Relaxed structures from a DFT study of these cases:
- the reaction SnCl3* + F* + HCl(g) → SnCl4* + HF(g) at a top Sn atom (originally bonded to 5 O and 1 F) on fluorinated rutile SnO2(110), with 9.3 F per nm²
- the reaction SnCl4* → Sn vacancy + SnCl4(g) at a top Sn atom (originally bonded to 5 O and 1 F) on fluorinated rutile SnO2(110), with 9.3 F per nm²
- the reaction Sn* + 4 F* → Sn vacancy + SnF4(g) at a top Sn atom (originally bonded to 5 O and 1 F) on fluorinated rutile SnO2(110), with 9.3 F per nm²
- the reaction Sn* + 4 F* + 4 HCl(g) → Sn vacancy + SnCl4(g) + 4 HF(g) at a top Sn atom (originally bonded to 5 O and 1 F) on fluorinated rutile SnO2(110), with 9.3 F per nm²
- the reaction SnCl3* + F* + SiCl4(g) → SnCl4* + SiFCl3(g) at a top Sn atom (originally bonded to 5 O and 1 F) on fluorinated rutile SnO2(110), with 9.3 F per nm²
- the reaction Sn* + 4 F* + 4 SiCl4(g) → Sn vacancy + SnCl4(g) + 4 SiFCl3(g) at a top Sn atom (originally bonded to 5 O and 1 F) on fluorinated rutile SnO2(110), with 9.3 F per nm²
- a top Sn atom (originally bonded to 5 O and 1 F) carrying 3 Cl (the surface has 3 F fewer) on fluorinated rutile SnO2(110), with 9.3 F per nm²
- a top Sn atom (originally bonded to 5 O and 1 F) carrying 4 Cl (the surface has 4 F fewer) on fluorinated rutile SnO2(110), with 9.3 F per nm²

They can include metastable forms and reference structures, such as a clean host or a free molecule. Learned potentials proposed many of the starting structures, and made any amorphous part.

A slab (Cl4F20O84Sn48), relaxed in r2SCAN+rVV10 with the first 78 atoms held:
156
Lattice="11.7086 0 0 4.0184 10.9974 0 0 0 35" pbc="T T F"
F 2.622 1.834 6.001
F 5.241 3.667 6.001
F 7.865 5.499 6.001
F 10.487 7.33 6.001
F 13.108 9.16 6
F 4.019 10.996 6
F 7.162 0.92 6.77
F 9.783 2.751 6.77
F 12.404 4.586 6.769
F 3.317 6.419 6.77
F 5.939 8.251 6.77
F 8.559 10.085 6.769
Sn 11.705 0.003 7.896
Sn 2.618 1.837 7.897
Sn 5.239 3.67 7.898
Sn 7.86 5.502 7.898
Sn 10.481 7.336 7.897
Sn 13.102 9.168 7.897
O 9.626 0.187 8.003
O 4.697 1.655 8.011
O 12.247 2.02 8.004
O 7.318 3.487 8.01
O 3.159 3.853 8.006
O 9.939 5.321 8.011
O 5.781 5.686 8.006
O 12.56 7.154 8.012
O 8.402 7.519 8.005
O 3.473 8.987 8.01
O 11.023 9.352 8.005
O 6.094 10.82 8.011
Sn 5.851 0.004 8.1
Sn 8.472 1.837 8.101
Sn 11.093 3.67 8.098
Sn 13.714 5.503 8.1
Sn 4.627 7.336 8.1
Sn 7.248 9.169 8.099
O 7.161 0.921 9.353
O 9.782 2.755 9.352
O 12.402 4.587 9.352
O 3.316 6.42 9.352
O 5.937 8.254 9.352
O 8.558 10.087 9.352
O 11.704 0.006 9.982
O 2.617 1.838 9.983
O 5.239 3.671 9.983
O 7.86 5.503 9.983
O 10.481 7.336 9.983
O 13.102 9.17 9.983
Sn 1.308 0.92 11.277
Sn 3.929 2.753 11.277
Sn 6.55 4.586 11.278
Sn 9.171 6.419 11.278
Sn 11.792 8.252 11.277
Sn 14.413 10.085 11.277
O 9.217 0.772 11.363
Sn 7.162 0.921 11.416
O 5.106 1.071 11.364
O 11.839 2.604 11.364
Sn 9.783 2.753 11.415
O 7.727 2.903 11.363
O 2.751 4.437 11.364
Sn 12.404 4.586 11.414
O 10.348 4.736 11.364
O 5.373 6.27 11.362
Sn 3.317 6.42 11.415
O 12.969 6.569 11.362
O 7.994 8.103 11.363
Sn 5.938 8.252 11.415
O 3.882 8.402 11.363
O 10.614 9.936 11.362
Sn 8.559 10.085 11.415
O 6.503 10.235 11.362
O 11.706 0.004 12.594
O 2.618 1.837 12.595
O 5.239 3.671 12.595
O 7.86 5.504 12.595
O 10.482 7.336 12.595
O 13.102 9.169 12.594
O 7.157 0.89 13.395
O 9.777 2.728 13.448
O 12.406 4.568 13.447
O 3.314 6.426 13.436
O 5.96 8.277 13.454
O 8.572 10.105 13.468
Sn 2.627 1.846 14.642
O 7.294 3.533 14.646
Sn 7.856 5.505 14.634
Sn 4.016 10.994 14.641
O 9.666 0.14 14.691
O 4.665 1.706 14.701
Sn 8.417 1.799 14.74
O 12.274 1.987 14.712
Sn 5.256 3.665 14.664
Sn 11.087 3.66 14.734
O 3.192 3.837 14.714
O 9.921 5.336 14.663
Sn 13.703 5.493 14.722
O 5.787 5.661 14.691
O 12.54 7.173 14.712
Sn 10.478 7.315 14.666
Sn 4.648 7.354 14.718
O 8.428 7.492 14.695
O 3.45 9.009 14.696
Sn 13.092 9.173 14.658
O 11.043 9.28 14.73
O 6.073 10.859 14.725
Sn 5.894 0.028 14.795
Sn 7.273 9.185 14.782
O 7.171 0.932 16.009
O 9.767 2.729 16
O 3.305 6.437 15.982
O 12.406 4.582 16.081
O 5.93 8.258 16.082
O 8.571 10.126 16.066
O 2.632 1.886 16.723
O 7.844 5.497 16.666
O 15.72 10.983 16.725
O 5.296 3.683 16.785
O 10.474 7.194 16.764
O 13.1 9.159 16.754
Sn 1.348 0.892 17.948
Sn 9.829 2.637 17.971
Sn 3.978 2.725 18.03
Sn 6.557 4.688 18.048
Sn 3.28 6.467 17.954
Sn 11.726 8.257 17.993
Sn 14.372 10.132 18.027
O 11.876 2.541 18.089
F 7.825 3.008 18.136
O 5.276 6.297 18.133
Sn 9.102 6.355 18.081
O 8.028 8.139 18.114
O 3.815 8.431 18.148
Sn 8.666 10.148 18.104
O 6.543 10.27 18.098
O 2.825 4.464 18.153
O 10.314 4.607 18.151
Sn 12.409 4.553 18.162
O 12.976 6.597 18.156
Sn 5.964 8.284 18.171
O 10.563 9.752 18.358
O 9.426 0.814 18.467
O 4.873 1.07 18.535
F 2.445 1.964 19.319
O 7.799 5.521 19.316
F 13.119 9.113 19.337
F 4.172 10.905 19.321
F 5.277 3.712 19.353
F 10.554 7.122 19.352
F 12.444 4.555 20.078
F 5.862 8.285 20.087
Cl 7.459 1.094 20.712
Cl 8.337 9.855 20.821
Sn 5.474 0.694 21.746
Cl 4.045 2.469 21.933
Cl 9.923 10.933 23.872

A slab (Cl4F20O84Sn48), relaxed in r2SCAN+rVV10 with the first 78 atoms held:
156
Lattice="11.7086 0 0 4.0184 10.9974 0 0 0 35" pbc="T T F"
F 2.622 1.834 6.001
F 5.241 3.667 6.001
F 7.865 5.499 6.001
F 10.487 7.33 6.001
F 13.108 9.16 6
F 4.019 10.996 6
F 7.162 0.92 6.77
F 9.783 2.751 6.77
F 12.404 4.586 6.769
F 3.317 6.419 6.77
F 5.939 8.251 6.77
F 8.559 10.085 6.769
Sn 11.705 0.003 7.896
Sn 2.618 1.837 7.897
Sn 5.239 3.67 7.898
Sn 7.86 5.502 7.898
Sn 10.481 7.336 7.897
Sn 13.102 9.168 7.897
O 9.626 0.187 8.003
O 4.697 1.655 8.011
O 12.247 2.02 8.004
O 7.318 3.487 8.01
O 3.159 3.853 8.006
O 9.939 5.321 8.011
O 5.781 5.686 8.006
O 12.56 7.154 8.012
O 8.402 7.519 8.005
O 3.473 8.987 8.01
O 11.023 9.352 8.005
O 6.094 10.82 8.011
Sn 5.851 0.004 8.1
Sn 8.472 1.837 8.101
Sn 11.093 3.67 8.098
Sn 13.714 5.503 8.1
Sn 4.627 7.336 8.1
Sn 7.248 9.169 8.099
O 7.161 0.921 9.353
O 9.782 2.755 9.352
O 12.402 4.587 9.352
O 3.316 6.42 9.352
O 5.937 8.254 9.352
O 8.558 10.087 9.352
O 11.704 0.006 9.982
O 2.617 1.838 9.983
O 5.239 3.671 9.983
O 7.86 5.503 9.983
O 10.481 7.336 9.983
O 13.102 9.17 9.983
Sn 1.308 0.92 11.277
Sn 3.929 2.753 11.277
Sn 6.55 4.586 11.278
Sn 9.171 6.419 11.278
Sn 11.792 8.252 11.277
Sn 14.413 10.085 11.277
O 9.217 0.772 11.363
Sn 7.162 0.921 11.416
O 5.106 1.071 11.364
O 11.839 2.604 11.364
Sn 9.783 2.753 11.415
O 7.727 2.903 11.363
O 2.751 4.437 11.364
Sn 12.404 4.586 11.414
O 10.348 4.736 11.364
O 5.373 6.27 11.362
Sn 3.317 6.42 11.415
O 12.969 6.569 11.362
O 7.994 8.103 11.363
Sn 5.938 8.252 11.415
O 3.882 8.402 11.363
O 10.614 9.936 11.362
Sn 8.559 10.085 11.415
O 6.503 10.235 11.362
O 11.706 0.004 12.594
O 2.618 1.837 12.595
O 5.239 3.671 12.595
O 7.86 5.504 12.595
O 10.482 7.336 12.595
O 13.102 9.169 12.594
O 7.147 0.899 13.398
O 9.77 2.738 13.446
O 12.399 4.575 13.446
O 3.304 6.433 13.434
O 5.958 8.29 13.456
O 8.567 10.112 13.48
Sn 2.616 1.855 14.639
O 7.293 3.53 14.644
Sn 7.856 5.501 14.635
Sn 4.021 10.99 14.637
O 9.669 0.139 14.683
O 4.653 1.711 14.722
Sn 8.419 1.795 14.743
O 12.263 1.987 14.693
Sn 5.256 3.67 14.66
Sn 11.081 3.666 14.731
O 3.189 3.842 14.701
O 9.927 5.356 14.691
Sn 13.698 5.495 14.722
O 5.789 5.665 14.672
O 12.531 7.176 14.727
Sn 10.471 7.336 14.662
Sn 4.647 7.354 14.71
O 8.425 7.488 14.689
O 3.44 9.007 14.711
Sn 13.084 9.178 14.654
O 11.041 9.293 14.705
O 6.083 10.861 14.735
Sn 5.883 0.039 14.811
Sn 7.281 9.185 14.801
O 7.182 0.919 16.012
O 9.756 2.756 15.995
O 3.306 6.43 15.976
O 12.401 4.574 16.08
O 5.929 8.247 16.076
O 8.631 10.057 16.107
O 2.577 1.926 16.711
O 7.84 5.487 16.669
O 4.02 10.984 16.708
O 5.294 3.722 16.767
O 10.44 7.311 16.788
O 13.042 9.172 16.76
Sn 1.332 0.904 17.945
Sn 3.28 6.449 17.948
Sn 9.803 2.636 17.968
Sn 3.984 2.722 17.984
Sn 11.75 8.232 18.025
Sn 14.379 10.126 17.995
O 6.498 10.271 18.044
O 11.85 2.533 18.137
O 2.811 4.452 18.138
O 10.303 4.614 18.125
Sn 6.547 4.687 18.062
O 5.271 6.297 18.13
Sn 9.086 6.356 18.077
O 12.972 6.577 18.131
O 8.026 8.14 18.074
O 3.801 8.423 18.099
O 9.333 0.78 18.217
O 4.988 1.08 18.212
F 7.807 3.006 18.203
Sn 12.401 4.541 18.161
Sn 5.951 8.28 18.16
Sn 8.596 10.159 18.17
O 10.632 9.789 18.733
F 2.528 1.911 19.303
F 5.223 3.729 19.331
O 7.784 5.541 19.319
F 10.558 7.11 19.335
F 13.163 9.02 19.323
F 4.122 10.931 19.301
F 12.428 4.578 20.071
F 5.795 8.298 20.063
Cl 8.327 9.972 20.613
Sn 10.877 10.555 20.718
Cl 9.071 0.297 21.129
Cl 6.049 1.637 21.362
Cl 11.087 8.661 22.031

A slab (Cl4F20O84Sn48), relaxed in r2SCAN+rVV10 with the first 78 atoms held:
156
Lattice="11.7086 0 0 4.0184 10.9974 0 0 0 35" pbc="T T F"
F 2.622 1.834 6.001
F 5.241 3.667 6.001
F 7.865 5.499 6.001
F 10.487 7.33 6.001
F 13.108 9.16 6
F 4.019 10.996 6
F 7.162 0.92 6.77
F 9.783 2.751 6.77
F 12.404 4.586 6.769
F 3.317 6.419 6.77
F 5.939 8.251 6.77
F 8.559 10.085 6.769
Sn 11.705 0.003 7.896
Sn 2.618 1.837 7.897
Sn 5.239 3.67 7.898
Sn 7.86 5.502 7.898
Sn 10.481 7.336 7.897
Sn 13.102 9.168 7.897
O 9.626 0.187 8.003
O 4.697 1.655 8.011
O 12.247 2.02 8.004
O 7.318 3.487 8.01
O 3.159 3.853 8.006
O 9.939 5.321 8.011
O 5.781 5.686 8.006
O 12.56 7.154 8.012
O 8.402 7.519 8.005
O 3.473 8.987 8.01
O 11.023 9.352 8.005
O 6.094 10.82 8.011
Sn 5.851 0.004 8.1
Sn 8.472 1.837 8.101
Sn 11.093 3.67 8.098
Sn 13.714 5.503 8.1
Sn 4.627 7.336 8.1
Sn 7.248 9.169 8.099
O 7.161 0.921 9.353
O 9.782 2.755 9.352
O 12.402 4.587 9.352
O 3.316 6.42 9.352
O 5.937 8.254 9.352
O 8.558 10.087 9.352
O 11.704 0.006 9.982
O 2.617 1.838 9.983
O 5.239 3.671 9.983
O 7.86 5.503 9.983
O 10.481 7.336 9.983
O 13.102 9.17 9.983
Sn 1.308 0.92 11.277
Sn 3.929 2.753 11.277
Sn 6.55 4.586 11.278
Sn 9.171 6.419 11.278
Sn 11.792 8.252 11.277
Sn 14.413 10.085 11.277
O 9.217 0.772 11.363
Sn 7.162 0.921 11.416
O 5.106 1.071 11.364
O 11.839 2.604 11.364
Sn 9.783 2.753 11.415
O 7.727 2.903 11.363
O 2.751 4.437 11.364
Sn 12.404 4.586 11.414
O 10.348 4.736 11.364
O 5.373 6.27 11.362
Sn 3.317 6.42 11.415
O 12.969 6.569 11.362
O 7.994 8.103 11.363
Sn 5.938 8.252 11.415
O 3.882 8.402 11.363
O 10.614 9.936 11.362
Sn 8.559 10.085 11.415
O 6.503 10.235 11.362
O 11.706 0.004 12.594
O 2.618 1.837 12.595
O 5.239 3.671 12.595
O 7.86 5.504 12.595
O 10.482 7.336 12.595
O 13.102 9.169 12.594
O 7.196 0.908 13.403
O 12.38 4.546 13.448
O 3.312 6.415 13.428
O 5.954 8.269 13.447
O 9.779 2.729 13.484
O 8.575 10.095 13.46
Sn 2.633 1.845 14.635
Sn 7.858 5.49 14.637
Sn 13.089 9.172 14.645
Sn 4.03 10.99 14.635
Sn 5.903 0.038 14.746
O 9.68 0.135 14.718
O 4.67 1.704 14.673
O 12.288 1.982 14.75
O 7.29 3.521 14.663
Sn 5.255 3.664 14.658
O 3.188 3.831 14.715
O 9.92 5.353 14.705
Sn 13.686 5.486 14.697
O 5.786 5.659 14.691
O 12.53 7.174 14.686
Sn 4.639 7.347 14.707
Sn 10.475 7.328 14.661
O 8.42 7.486 14.694
O 3.448 9.004 14.684
O 11.04 9.29 14.701
O 6.095 10.856 14.687
Sn 8.446 1.801 14.828
Sn 11.068 3.651 14.804
Sn 7.268 9.175 14.761
O 7.136 0.907 16.017
O 3.287 6.444 15.96
O 8.586 10.115 16.047
O 9.757 2.754 16.119
O 12.415 4.607 16.063
O 5.918 8.263 16.068
O 2.737 1.802 16.73
O 7.828 5.462 16.671
O 13.081 9.124 16.726
O 4.119 10.91 16.696
O 5.26 3.703 16.778
O 10.431 7.35 16.776
Sn 1.367 0.897 17.939
Sn 3.231 6.47 17.926
O 11.982 2.565 17.994
Sn 3.954 2.773 18.022
O 10.356 4.678 18.043
O 7.999 8.08 18.021
Sn 11.724 8.317 18.009
Sn 8.576 10.032 18.046
Sn 14.421 10.088 17.952
O 9.413 0.704 18.147
O 2.782 4.48 18.07
Sn 12.395 4.594 18.149
Sn 6.495 4.755 18.066
O 5.23 6.319 18.105
Sn 9.126 6.319 18.057
O 12.943 6.629 18.124
Sn 5.935 8.27 18.15
O 3.816 8.413 18.136
O 6.536 10.256 18.093
Sn 9.948 2.598 18.196
O 4.952 1.029 18.506
Cl 7.462 2.541 18.542
O 10.568 9.928 18.468
F 2.553 1.932 19.314
F 5.045 3.882 19.349
O 7.788 5.559 19.3
F 10.518 7.253 19.335
F 13.15 9.045 19.296
F 4.174 10.94 19.29
Sn 6.271 0.529 20.078
F 10.043 2.767 20.098
F 12.527 4.626 20.054
F 5.884 8.288 20.06
Cl 8.567 9.877 20.644
Cl 8.228 0.058 21.168
Cl 5.46 2.099 21.587

A slab (Cl4F20O84Sn48), relaxed in r2SCAN+rVV10 with the first 78 atoms held:
156
Lattice="11.7086 0 0 4.0184 10.9974 0 0 0 35" pbc="T T F"
F 2.622 1.834 6.001
F 5.241 3.667 6.001
F 7.865 5.499 6.001
F 10.487 7.33 6.001
F 13.108 9.16 6
F 4.019 10.996 6
F 7.162 0.92 6.77
F 9.783 2.751 6.77
F 12.404 4.586 6.769
F 3.317 6.419 6.77
F 5.939 8.251 6.77
F 8.559 10.085 6.769
Sn 11.705 0.003 7.896
Sn 2.618 1.837 7.897
Sn 5.239 3.67 7.898
Sn 7.86 5.502 7.898
Sn 10.481 7.336 7.897
Sn 13.102 9.168 7.897
O 9.626 0.187 8.003
O 4.697 1.655 8.011
O 12.247 2.02 8.004
O 7.318 3.487 8.01
O 3.159 3.853 8.006
O 9.939 5.321 8.011
O 5.781 5.686 8.006
O 12.56 7.154 8.012
O 8.402 7.519 8.005
O 3.473 8.987 8.01
O 11.023 9.352 8.005
O 6.094 10.82 8.011
Sn 5.851 0.004 8.1
Sn 8.472 1.837 8.101
Sn 11.093 3.67 8.098
Sn 13.714 5.503 8.1
Sn 4.627 7.336 8.1
Sn 7.248 9.169 8.099
O 7.161 0.921 9.353
O 9.782 2.755 9.352
O 12.402 4.587 9.352
O 3.316 6.42 9.352
O 5.937 8.254 9.352
O 8.558 10.087 9.352
O 11.704 0.006 9.982
O 2.617 1.838 9.983
O 5.239 3.671 9.983
O 7.86 5.503 9.983
O 10.481 7.336 9.983
O 13.102 9.17 9.983
Sn 1.308 0.92 11.277
Sn 3.929 2.753 11.277
Sn 6.55 4.586 11.278
Sn 9.171 6.419 11.278
Sn 11.792 8.252 11.277
Sn 14.413 10.085 11.277
O 9.217 0.772 11.363
Sn 7.162 0.921 11.416
O 5.106 1.071 11.364
O 11.839 2.604 11.364
Sn 9.783 2.753 11.415
O 7.727 2.903 11.363
O 2.751 4.437 11.364
Sn 12.404 4.586 11.414
O 10.348 4.736 11.364
O 5.373 6.27 11.362
Sn 3.317 6.42 11.415
O 12.969 6.569 11.362
O 7.994 8.103 11.363
Sn 5.938 8.252 11.415
O 3.882 8.402 11.363
O 10.614 9.936 11.362
Sn 8.559 10.085 11.415
O 6.503 10.235 11.362
O 11.706 0.004 12.594
O 2.618 1.837 12.595
O 5.239 3.671 12.595
O 7.86 5.504 12.595
O 10.482 7.336 12.595
O 13.102 9.169 12.594
O 7.143 0.922 13.402
O 9.761 2.752 13.45
O 12.398 4.596 13.458
O 3.315 6.411 13.458
O 5.95 8.252 13.452
O 8.59 10.1 13.461
Sn 2.606 1.847 14.64
Sn 5.238 3.653 14.642
Sn 7.851 5.517 14.637
Sn 10.492 7.334 14.632
Sn 4.018 10.993 14.635
O 9.671 0.149 14.673
O 4.646 1.69 14.69
Sn 8.424 1.804 14.749
O 12.256 1.984 14.689
O 7.291 3.555 14.715
Sn 11.078 3.665 14.744
O 3.179 3.829 14.699
O 9.902 5.352 14.712
O 5.798 5.653 14.724
O 12.553 7.186 14.71
O 8.429 7.486 14.703
O 3.458 9.009 14.694
Sn 7.277 9.192 14.738
Sn 13.102 9.181 14.652
O 11.054 9.302 14.692
O 6.074 10.855 14.696
Sn 5.893 0.033 14.819
Sn 13.712 5.501 14.79
Sn 4.628 7.335 14.751
O 7.171 0.952 16.02
O 9.734 2.757 16.021
O 5.974 8.25 16.038
O 12.384 4.566 16.072
O 3.346 6.413 16.08
O 8.575 10.076 16.074
O 2.561 1.866 16.715
O 5.218 3.625 16.726
O 10.498 7.308 16.694
O 13.121 9.201 16.733
O 4.032 10.978 16.712
O 7.826 5.562 16.772
Sn 6.509 4.528 17.939
Sn 9.221 6.414 17.948
Sn 1.287 0.923 17.964
Sn 3.894 2.714 18.024
Sn 9.671 2.696 18.022
O 12.955 6.595 18.035
Sn 11.796 8.281 17.976
Sn 14.392 10.148 18.011
O 11.773 2.566 18.12
O 2.765 4.404 18.079
O 10.302 4.707 18.089
O 5.447 6.259 18.132
Sn 5.956 8.289 18.063
O 3.895 8.45 18.074
Sn 8.677 10.178 18.132
O 6.537 10.259 18.105
Sn 12.387 4.57 18.156
Sn 3.311 6.427 18.152
O 8.026 8.073 18.236
O 9.412 0.807 18.422
O 4.891 1.101 18.387
O 10.556 9.713 18.361
O 7.896 3.358 18.626
F 2.422 1.911 19.349
F 5.169 3.762 19.318
F 10.604 7.131 19.282
F 13.188 9.096 19.321
F 4.169 10.9 19.342
F 12.339 4.582 20.069
F 3.351 6.458 20.062
F 8.354 9.852 20.285
Cl 8.156 5.876 20.359
Cl 5.8 8.318 20.585
Sn 8.151 8.168 21.375
Cl 10.376 8.256 21.959
Cl 7.258 8.175 23.501

A slab (Cl4F20O84Sn48), relaxed in r2SCAN+rVV10 with the first 78 atoms held:
156
Lattice="11.7086 0 0 4.0184 10.9974 0 0 0 35" pbc="T T F"
F 2.622 1.834 6.001
F 5.241 3.667 6.001
F 7.865 5.499 6.001
F 10.487 7.33 6.001
F 13.108 9.16 6
F 4.019 10.996 6
F 7.162 0.92 6.77
F 9.783 2.751 6.77
F 12.404 4.586 6.769
F 3.317 6.419 6.77
F 5.939 8.251 6.77
F 8.559 10.085 6.769
Sn 11.705 0.003 7.896
Sn 2.618 1.837 7.897
Sn 5.239 3.67 7.898
Sn 7.86 5.502 7.898
Sn 10.481 7.336 7.897
Sn 13.102 9.168 7.897
O 9.626 0.187 8.003
O 4.697 1.655 8.011
O 12.247 2.02 8.004
O 7.318 3.487 8.01
O 3.159 3.853 8.006
O 9.939 5.321 8.011
O 5.781 5.686 8.006
O 12.56 7.154 8.012
O 8.402 7.519 8.005
O 3.473 8.987 8.01
O 11.023 9.352 8.005
O 6.094 10.82 8.011
Sn 5.851 0.004 8.1
Sn 8.472 1.837 8.101
Sn 11.093 3.67 8.098
Sn 13.714 5.503 8.1
Sn 4.627 7.336 8.1
Sn 7.248 9.169 8.099
O 7.161 0.921 9.353
O 9.782 2.755 9.352
O 12.402 4.587 9.352
O 3.316 6.42 9.352
O 5.937 8.254 9.352
O 8.558 10.087 9.352
O 11.704 0.006 9.982
O 2.617 1.838 9.983
O 5.239 3.671 9.983
O 7.86 5.503 9.983
O 10.481 7.336 9.983
O 13.102 9.17 9.983
Sn 1.308 0.92 11.277
Sn 3.929 2.753 11.277
Sn 6.55 4.586 11.278
Sn 9.171 6.419 11.278
Sn 11.792 8.252 11.277
Sn 14.413 10.085 11.277
O 9.217 0.772 11.363
Sn 7.162 0.921 11.416
O 5.106 1.071 11.364
O 11.839 2.604 11.364
Sn 9.783 2.753 11.415
O 7.727 2.903 11.363
O 2.751 4.437 11.364
Sn 12.404 4.586 11.414
O 10.348 4.736 11.364
O 5.373 6.27 11.362
Sn 3.317 6.42 11.415
O 12.969 6.569 11.362
O 7.994 8.103 11.363
Sn 5.938 8.252 11.415
O 3.882 8.402 11.363
O 10.614 9.936 11.362
Sn 8.559 10.085 11.415
O 6.503 10.235 11.362
O 11.706 0.004 12.594
O 2.618 1.837 12.595
O 5.239 3.671 12.595
O 7.86 5.504 12.595
O 10.482 7.336 12.595
O 13.102 9.169 12.594
O 7.16 0.913 13.397
O 9.77 2.737 13.448
O 12.419 4.573 13.455
O 3.324 6.399 13.461
O 5.947 8.239 13.456
O 8.58 10.096 13.462
Sn 2.623 1.834 14.632
Sn 7.856 5.51 14.63
Sn 10.493 7.323 14.634
Sn 4.02 10.989 14.638
O 9.671 0.144 14.684
O 4.661 1.696 14.687
O 12.28 1.981 14.72
O 7.289 3.541 14.687
Sn 5.248 3.655 14.658
Sn 11.085 3.658 14.735
O 9.914 5.346 14.675
O 5.793 5.644 14.741
O 12.549 7.18 14.692
O 8.433 7.492 14.703
O 3.454 9.007 14.685
Sn 7.262 9.177 14.749
Sn 13.102 9.174 14.655
O 11.05 9.292 14.698
O 6.077 10.852 14.685
Sn 5.903 0.027 14.781
Sn 8.426 1.801 14.759
O 3.189 3.818 14.759
Sn 13.71 5.5 14.786
Sn 4.627 7.335 14.774
O 7.154 0.941 16.012
O 9.759 2.739 16.01
O 12.369 4.575 16.07
O 3.308 6.43 16.074
O 5.948 8.272 16.063
O 8.553 10.148 16.053
O 2.659 1.78 16.735
O 7.884 5.508 16.695
O 10.507 7.285 16.704
O 13.116 9.179 16.735
O 4.049 10.957 16.711
O 5.277 3.59 16.811
Sn 1.298 0.893 17.968
Sn 9.677 2.653 18.008
Sn 3.864 2.781 17.985
O 2.73 4.423 18.024
Sn 6.626 4.59 17.987
O 5.395 6.219 18.03
Sn 9.201 6.391 17.954
O 8.031 8.058 18.035
Sn 11.773 8.281 17.98
Sn 14.409 10.109 18.015
O 11.8 2.545 18.088
O 10.283 4.676 18.136
Sn 3.29 6.446 18.141
O 12.919 6.592 18.07
Sn 5.949 8.242 18.14
O 3.872 8.438 18.075
Sn 8.643 10.019 18.062
O 6.568 10.26 18.116
Sn 12.353 4.57 18.155
O 10.573 9.797 18.272
O 9.454 0.764 18.438
O 7.802 3.09 18.417
O 4.844 1.07 18.663
F 2.451 1.937 19.337
F 7.854 5.696 19.332
F 10.499 7.199 19.32
F 13.144 9.093 19.327
F 4.203 10.881 19.345
Cl 5.161 3.771 19.967
F 3.336 6.376 20.048
F 12.382 4.517 20.067
F 6.011 8.214 20.052
Sn 5.376 1.059 20.618
Cl 8.611 9.796 20.707
Cl 7.591 1.062 21.107
Cl 4.048 1.817 22.33
